Relaxed crystal structures

HfTa63N64 (Fm-3m), relaxed in r2SCAN:
{"group": "Fm-3m", "cell": {"a": 17.654}, "sites": [["Hf", "4a", 0, 0, 0], ["Ta", "4b", 0.5, 0.5, 0.5], ["Ta", "8c", 0.25, 0.25, 0.25], ["Ta", "24d", 0, 0.25, 0.25], ["Ta", "24e", 0.2615, 0, 0], ["Ta", "48h", 0, 0.1163, 0.1163], ["Ta", "48i", 0.5, 0.1324, 0.1324], ["Ta", "96k", 0.1234, 0.1234, 0.2574], ["N", "24e", 0.1457, 0, 0], ["N", "24e", 0.381, 0, 0], ["N", "32f", 0.1274, 0.1274, 0.1274], ["N", "32f", 0.3822, 0.3822, 0.3822], ["N", "48g", 0.1255, 0.25, 0.25], ["N", "96j", 0, 0.1245, 0.2416]]}

TaN (Fm-3m), no spin, relaxed in r2SCAN:
{"group": "Fm-3m", "cell": {"a": 17.649}, "sites": [["Ta", "4a", 0, 0, 0], ["Ta", "4b", 0.5, 0.5, 0.5], ["Ta", "8c", 0.25, 0.25, 0.25], ["Ta", "24d", 0, 0.25, 0.25], ["Ta", "24e", 0.2621, 0, 0], ["Ta", "48h", 0, 0.116, 0.116], ["Ta", "48i", 0.5, 0.1325, 0.1325], ["Ta", "96k", 0.1234, 0.1234, 0.2574], ["N", "24e", 0.1459, 0, 0], ["N", "24e", 0.3812, 0, 0], ["N", "32f", 0.1271, 0.1271, 0.1271], ["N", "32f", 0.3822, 0.3822, 0.3822], ["N", "48g", 0.1254, 0.25, 0.25], ["N", "96j", 0, 0.1245, 0.2414]]}

Ta63ReN64 (I4/mmm), relaxed in r2SCAN:
{"group": "I4/mmm", "cell": {"a": 12.477, "c": 17.643}, "sites": [["Ta", "2a", 0, 0, 0], ["Ta", "4c", 0, 0.5, 0], ["Ta", "4d", 0, 0.5, 0.25], ["Ta", "4e", 0, 0, 0.2688], ["Ta", "8f", 0.25, 0.25, 0.25], ["Ta", "8h", 0.2579, 0.2579, 0], ["Ta", "8i", 0.2352, 0, 0], ["Ta", "8j", 0.2374, 0.5, 0], ["Ta", "16m", 0.1135, 0.1135, 0.1181], ["Ta", "16m", 0.1377, 0.1377, 0.3746], ["Ta", "16n", 0, 0.2498, 0.2592], ["Ta", "32o", 0.1203, 0.3666, 0.375], ["Re", "2b", 0, 0, 0.5], ["N", "4e", 0, 0, 0.1563], ["N", "4e", 0, 0, 0.3838], ["N", "8g", 0, 0.5, 0.1257], ["N", "8h", 0.1386, 0.1386, 0], ["N", "8h", 0.3805, 0.3805, 0], ["N", "16k", 0.1247, 0.6247, 0.25], ["N", "16l", 0.1181, 0.3659, 0], ["N", "16m", 0.1241, 0.1241, 0.2472], ["N", "16m", 0.2373, 0.2373, 0.1243], ["N", "16n", 0, 0.235, 0.3818], ["N", "16n", 0, 0.2539, 0.1278]]}

Ta63SbN64 (Fm-3m), relaxed in r2SCAN:
{"group": "Fm-3m", "cell": {"a": 17.666}, "sites": [["Ta", "4a", 0, 0, 0], ["Ta", "8c", 0.25, 0.25, 0.25], ["Ta", "24d", 0, 0.25, 0.25], ["Ta", "24e", 0.2547, 0, 0], ["Ta", "48h", 0, 0.1184, 0.1184], ["Ta", "48i", 0.5, 0.1344, 0.1344], ["Ta", "96k", 0.1241, 0.1241, 0.2576], ["Sb", "4b", 0.5, 0.5, 0.5], ["N", "24e", 0.1338, 0, 0], ["N", "24e", 0.3714, 0, 0], ["N", "32f", 0.1275, 0.1275, 0.1275], ["N", "32f", 0.3827, 0.3827, 0.3827], ["N", "48g", 0.1262, 0.25, 0.25], ["N", "96j", 0, 0.1237, 0.2412]]}

TlTa63N64 (Fm-3m), no spin, relaxed in r2SCAN:
{"group": "Fm-3m", "cell": {"a": 17.686}, "sites": [["Tl", "4a", 0, 0, 0], ["Ta", "4b", 0.5, 0.5, 0.5], ["Ta", "8c", 0.25, 0.25, 0.25], ["Ta", "24d", 0, 0.25, 0.25], ["Ta", "24e", 0.2605, 0, 0], ["Ta", "48h", 0, 0.1333, 0.1333], ["Ta", "48i", 0.5, 0.122, 0.122], ["Ta", "96k", 0.1251, 0.1251, 0.2414], ["N", "24e", 0.1435, 0, 0], ["N", "24e", 0.382, 0, 0], ["N", "32f", 0.1166, 0.1166, 0.1166], ["N", "32f", 0.3714, 0.3714, 0.3714], ["N", "48g", 0.1264, 0.25, 0.25], ["N", "96j", 0, 0.1233, 0.2556]]}

Ta63N64Po (Fm-3m), no spin, relaxed in r2SCAN:
{"group": "Fm-3m", "cell": {"a": 17.679}, "sites": [["Po", "4a", 0, 0, 0], ["Ta", "4b", 0.5, 0.5, 0.5], ["Ta", "8c", 0.25, 0.25, 0.25], ["Ta", "24d", 0, 0.25, 0.25], ["Ta", "24e", 0.2451, 0, 0], ["Ta", "48h", 0, 0.1354, 0.1354], ["Ta", "48i", 0.5, 0.1181, 0.1181], ["Ta", "96k", 0.1239, 0.1239, 0.2425], ["N", "24e", 0.1292, 0, 0], ["N", "24e", 0.3655, 0, 0], ["N", "32f", 0.1172, 0.1172, 0.1172], ["N", "32f", 0.3726, 0.3726, 0.3726], ["N", "48g", 0.1263, 0.25, 0.25], ["N", "96j", 0, 0.1237, 0.2593]]}

ScTa63N64 (Fm-3m), relaxed in r2SCAN:
{"group": "Fm-3m", "cell": {"a": 17.631}, "sites": [["Sc", "4a", 0, 0, 0], ["Ta", "4b", 0.5, 0.5, 0.5], ["Ta", "8c", 0.25, 0.25, 0.25], ["Ta", "24d", 0, 0.25, 0.25], ["Ta", "24e", 0.2584, 0, 0], ["Ta", "48h", 0, 0.1182, 0.1182], ["Ta", "48i", 0.5, 0.1327, 0.1327], ["Ta", "96k", 0.1239, 0.1239, 0.2575], ["N", "24e", 0.1374, 0, 0], ["N", "24e", 0.3789, 0, 0], ["N", "32f", 0.1278, 0.1278, 0.1278], ["N", "32f", 0.3825, 0.3825, 0.3825], ["N", "48g", 0.1258, 0.25, 0.25], ["N", "96j", 0, 0.1243, 0.2419]]}

Ta63VN64 (Fm-3m), relaxed in PBEsol:
{"group": "Fm-3m", "cell": {"a": 17.509}, "sites": [["Ta", "4a", 0, 0, 0], ["Ta", "8c", 0.25, 0.25, 0.25], ["Ta", "24d", 0, 0.25, 0.25], ["Ta", "24e", 0.2474, 0, 0], ["Ta", "48h", 0, 0.1306, 0.1306], ["Ta", "48i", 0.5, 0.1214, 0.1214], ["Ta", "96k", 0.1246, 0.1246, 0.2441], ["V", "4b", 0.5, 0.5, 0.5], ["N", "24e", 0.1238, 0, 0], ["N", "24e", 0.3762, 0, 0], ["N", "32f", 0.1197, 0.1197, 0.1197], ["N", "32f", 0.3723, 0.3723, 0.3723], ["N", "48g", 0.1251, 0.25, 0.25], ["N", "96j", 0, 0.1249, 0.2552]]}

Ta63NbN64 (Fm-3m), relaxed in PBEsol:
{"group": "Fm-3m", "cell": {"a": 17.517}, "sites": [["Ta", "4a", 0, 0, 0], ["Ta", "8c", 0.25, 0.25, 0.25], ["Ta", "24d", 0, 0.25, 0.25], ["Ta", "24e", 0.2489, 0, 0], ["Ta", "48h", 0, 0.123, 0.123], ["Ta", "48i", 0.5, 0.1288, 0.1288], ["Ta", "96k", 0.1248, 0.1248, 0.2557], ["Nb", "4b", 0.5, 0.5, 0.5], ["N", "24e", 0.1242, 0, 0], ["N", "24e", 0.3729, 0, 0], ["N", "32f", 0.1279, 0.1279, 0.1279], ["N", "32f", 0.3797, 0.3797, 0.3797], ["N", "48g", 0.1252, 0.25, 0.25], ["N", "96j", 0, 0.1249, 0.2467]]}

YTa63N64 (Fm-3m), relaxed in PBEsol:
{"group": "Fm-3m", "cell": {"a": 17.551}, "sites": [["Y", "4a", 0, 0, 0], ["Ta", "4b", 0.5, 0.5, 0.5], ["Ta", "8c", 0.25, 0.25, 0.25], ["Ta", "24d", 0, 0.25, 0.25], ["Ta", "24e", 0.2514, 0, 0], ["Ta", "48h", 0, 0.1315, 0.1315], ["Ta", "48i", 0.5, 0.1223, 0.1223], ["Ta", "96k", 0.1248, 0.1248, 0.2436], ["N", "24e", 0.1311, 0, 0], ["N", "24e", 0.3765, 0, 0], ["N", "32f", 0.1192, 0.1192, 0.1192], ["N", "32f", 0.372, 0.372, 0.372], ["N", "48g", 0.1253, 0.25, 0.25], ["N", "96j", 0, 0.1247, 0.255]]}

HfTa63N64 (Fm-3m), relaxed in PBEsol:
{"group": "Fm-3m", "cell": {"a": 17.524}, "sites": [["Hf", "4a", 0, 0, 0], ["Ta", "4b", 0.5, 0.5, 0.5], ["Ta", "8c", 0.25, 0.25, 0.25], ["Ta", "24d", 0, 0.25, 0.25], ["Ta", "24e", 0.2502, 0, 0], ["Ta", "48h", 0, 0.1232, 0.1232], ["Ta", "48i", 0.5, 0.1293, 0.1293], ["Ta", "96k", 0.1247, 0.1247, 0.2558], ["N", "24e", 0.1262, 0, 0], ["N", "24e", 0.3753, 0, 0], ["N", "32f", 0.1279, 0.1279, 0.1279], ["N", "32f", 0.3799, 0.3799, 0.3799], ["N", "48g", 0.1252, 0.25, 0.25], ["N", "96j", 0, 0.125, 0.2466]]}

Ta63WN64 (Fmmm), relaxed in r2SCAN:
{"group": "Fmmm", "cell": {"a": 17.577, "b": 17.665, "c": 17.706}, "sites": [["Ta", "4a", 0, 0, 0], ["Ta", "8c", 0, 0.25, 0.25], ["Ta", "8d", 0.25, 0, 0.25], ["Ta", "8e", 0.25, 0.25, 0], ["Ta", "8f", 0.25, 0.25, 0.25], ["Ta", "8g", 0.2616, 0, 0], ["Ta", "8h", 0, 0.2672, 0], ["Ta", "8i", 0, 0, 0.2567], ["Ta", "16m", 0, 0.1177, 0.1135], ["Ta", "16m", 0, 0.1252, 0.362], ["Ta", "16n", 0.1181, 0, 0.1162], ["Ta", "16n", 0.1271, 0, 0.3624], ["Ta", "16o", 0.1144, 0.1173, 0], ["Ta", "16o", 0.1334, 0.3692, 0], ["Ta", "32p", 0.1236, 0.124, 0.2558], ["Ta", "32p", 0.1251, 0.2409, 0.377], ["Ta", "32p", 0.2421, 0.1255, 0.3771], ["W", "4b", 0, 0, 0.5], ["N", "8g", 0.1421, 0, 0], ["N", "8g", 0.3798, 0, 0], ["N", "8h", 0, 0.1544, 0], ["N", "8h", 0, 0.3838, 0], ["N", "8i", 0, 0, 0.1383], ["N", "8i", 0, 0, 0.3805], ["N", "16j", 0.25, 0.25, 0.125], ["N", "16k", 0.25, 0.1254, 0.25], ["N", "16l", 0.1253, 0.25, 0.25], ["N", "16m", 0, 0.1244, 0.2369], ["N", "16m", 0, 0.2468, 0.1242], ["N", "16n", 0.1241, 0, 0.238], ["N", "16n", 0.2452, 0, 0.1237], ["N", "16o", 0.1243, 0.243, 0], ["N", "16o", 0.24, 0.124, 0], ["N", "32p", 0.1177, 0.117, 0.3826], ["N", "32p", 0.1271, 0.1277, 0.1268]]}

TaN (Fmmm), no spin, relaxed in r2SCAN:
{"group": "Fmmm", "cell": {"a": 17.587, "b": 17.68, "c": 17.69}, "sites": [["Ta", "4a", 0, 0, 0], ["Ta", "8c", 0, 0.25, 0.25], ["Ta", "8d", 0.25, 0, 0.25], ["Ta", "8e", 0.25, 0.25, 0], ["Ta", "8f", 0.25, 0.25, 0.25], ["Ta", "8g", 0.2613, 0, 0], ["Ta", "8h", 0, 0.2663, 0], ["Ta", "8i", 0, 0, 0.2578], ["Ta", "16m", 0, 0.1175, 0.1138], ["Ta", "16m", 0, 0.1258, 0.3627], ["Ta", "16n", 0.118, 0, 0.1164], ["Ta", "16n", 0.1275, 0, 0.3632], ["Ta", "16o", 0.1144, 0.1171, 0], ["Ta", "16o", 0.1338, 0.3688, 0], ["Ta", "32p", 0.1234, 0.1238, 0.2559], ["Ta", "32p", 0.1252, 0.241, 0.3769], ["Ta", "32p", 0.2423, 0.1255, 0.3771], ["Ta", "4b", 0, 0, 0.5], ["N", "8g", 0.142, 0, 0], ["N", "8g", 0.3798, 0, 0], ["N", "8h", 0, 0.1537, 0], ["N", "8h", 0, 0.3831, 0], ["N", "8i", 0, 0, 0.1392], ["N", "8i", 0, 0, 0.3807], ["N", "16j", 0.25, 0.25, 0.125], ["N", "16k", 0.25, 0.1254, 0.25], ["N", "16l", 0.1253, 0.25, 0.25], ["N", "16m", 0, 0.1246, 0.2375], ["N", "16m", 0, 0.2467, 0.1246], ["N", "16n", 0.1243, 0, 0.2386], ["N", "16n", 0.2451, 0, 0.1241], ["N", "16o", 0.1244, 0.2431, 0], ["N", "16o", 0.24, 0.1242, 0], ["N", "32p", 0.1179, 0.1172, 0.3827], ["N", "32p", 0.127, 0.1277, 0.1268]]}

Ta63MoN64 (I4/mmm), relaxed in r2SCAN:
{"group": "I4/mmm", "cell": {"a": 12.462, "c": 17.714}, "sites": [["Ta", "2a", 0, 0, 0], ["Ta", "4c", 0, 0.5, 0], ["Ta", "4d", 0, 0.5, 0.25], ["Ta", "4e", 0, 0, 0.2564], ["Ta", "8f", 0.25, 0.25, 0.25], ["Ta", "8h", 0.2637, 0.2637, 0], ["Ta", "8i", 0.2311, 0, 0], ["Ta", "8j", 0.2353, 0.5, 0], ["Ta", "16m", 0.1177, 0.1177, 0.1149], ["Ta", "16m", 0.1258, 0.1258, 0.3624], ["Ta", "16n", 0, 0.2474, 0.256], ["Ta", "32o", 0.1161, 0.3668, 0.3772], ["Mo", "2b", 0, 0, 0.5], ["N", "4e", 0, 0, 0.1387], ["N", "4e", 0, 0, 0.3792], ["N", "8g", 0, 0.5, 0.1252], ["N", "8h", 0.1484, 0.1484, 0], ["N", "8h", 0.3799, 0.3799, 0], ["N", "16k", 0.1245, 0.6245, 0.25], ["N", "16l", 0.1174, 0.3652, 0], ["N", "16m", 0.1242, 0.1242, 0.2374], ["N", "16m", 0.2461, 0.2461, 0.1238], ["N", "16n", 0, 0.235, 0.3827], ["N", "16n", 0, 0.2546, 0.1268]]}

TiTa63N64 (Fm-3m), relaxed in r2SCAN:
{"group": "Fm-3m", "cell": {"a": 17.644}, "sites": [["Ti", "4a", 0, 0, 0], ["Ta", "4b", 0.5, 0.5, 0.5], ["Ta", "8c", 0.25, 0.25, 0.25], ["Ta", "24d", 0, 0.25, 0.25], ["Ta", "24e", 0.2618, 0, 0], ["Ta", "48h", 0, 0.1152, 0.1152], ["Ta", "48i", 0.5, 0.1325, 0.1325], ["Ta", "96k", 0.1232, 0.1232, 0.2572], ["N", "24e", 0.1461, 0, 0], ["N", "24e", 0.3811, 0, 0], ["N", "32f", 0.127, 0.127, 0.127], ["N", "32f", 0.3821, 0.3821, 0.3821], ["N", "48g", 0.1255, 0.25, 0.25], ["N", "96j", 0, 0.1245, 0.2412]]}

BiTa63N64 (Fm-3m), relaxed in r2SCAN:
{"group": "Fm-3m", "cell": {"a": 17.683}, "sites": [["Bi", "4a", 0, 0, 0], ["Ta", "4b", 0.5, 0.5, 0.5], ["Ta", "8c", 0.25, 0.25, 0.25], ["Ta", "24d", 0, 0.25, 0.25], ["Ta", "24e", 0.2476, 0, 0], ["Ta", "48h", 0, 0.1351, 0.1351], ["Ta", "48i", 0.5, 0.1188, 0.1188], ["Ta", "96k", 0.1242, 0.1242, 0.2423], ["N", "24e", 0.1331, 0, 0], ["N", "24e", 0.3686, 0, 0], ["N", "32f", 0.1171, 0.1171, 0.1171], ["N", "32f", 0.3724, 0.3724, 0.3724], ["N", "48g", 0.1265, 0.25, 0.25], ["N", "96j", 0, 0.1236, 0.2589]]}

ZrTa63N64 (Fm-3m), relaxed in r2SCAN:
{"group": "Fm-3m", "cell": {"a": 17.636}, "sites": [["Zr", "4a", 0, 0, 0], ["Ta", "4b", 0.5, 0.5, 0.5], ["Ta", "8c", 0.25, 0.25, 0.25], ["Ta", "24d", 0, 0.25, 0.25], ["Ta", "24e", 0.2591, 0, 0], ["Ta", "48h", 0, 0.1186, 0.1186], ["Ta", "48i", 0.5, 0.1327, 0.1327], ["Ta", "96k", 0.1239, 0.1239, 0.2575], ["N", "24e", 0.1379, 0, 0], ["N", "24e", 0.379, 0, 0], ["N", "32f", 0.1278, 0.1278, 0.1278], ["N", "32f", 0.3825, 0.3825, 0.3825], ["N", "48g", 0.1258, 0.25, 0.25], ["N", "96j", 0, 0.1243, 0.242]]}

HfTa63N64 (Fm-3m), no spin, relaxed in r2SCAN:
{"group": "Fm-3m", "cell": {"a": 17.635}, "sites": [["Hf", "4a", 0, 0, 0], ["Ta", "4b", 0.5, 0.5, 0.5], ["Ta", "8c", 0.25, 0.25, 0.25], ["Ta", "24d", 0, 0.25, 0.25], ["Ta", "24e", 0.2591, 0, 0], ["Ta", "48h", 0, 0.1184, 0.1184], ["Ta", "48i", 0.5, 0.1327, 0.1327], ["Ta", "96k", 0.1239, 0.1239, 0.2575], ["N", "24e", 0.1376, 0, 0], ["N", "24e", 0.3789, 0, 0], ["N", "32f", 0.1278, 0.1278, 0.1278], ["N", "32f", 0.3825, 0.3825, 0.3825], ["N", "48g", 0.1258, 0.25, 0.25], ["N", "96j", 0, 0.1243, 0.242]]}

ZrTa63N64 (Fm-3m), no spin, relaxed in r2SCAN:
{"group": "Fm-3m", "cell": {"a": 17.637}, "sites": [["Zr", "4a", 0, 0, 0], ["Ta", "4b", 0.5, 0.5, 0.5], ["Ta", "8c", 0.25, 0.25, 0.25], ["Ta", "24d", 0, 0.25, 0.25], ["Ta", "24e", 0.2591, 0, 0], ["Ta", "48h", 0, 0.1186, 0.1186], ["Ta", "48i", 0.5, 0.1327, 0.1327], ["Ta", "96k", 0.1239, 0.1239, 0.2575], ["N", "24e", 0.1379, 0, 0], ["N", "24e", 0.379, 0, 0], ["N", "32f", 0.1278, 0.1278, 0.1278], ["N", "32f", 0.3825, 0.3825, 0.3825], ["N", "48g", 0.1258, 0.25, 0.25], ["N", "96j", 0, 0.1243, 0.242]]}
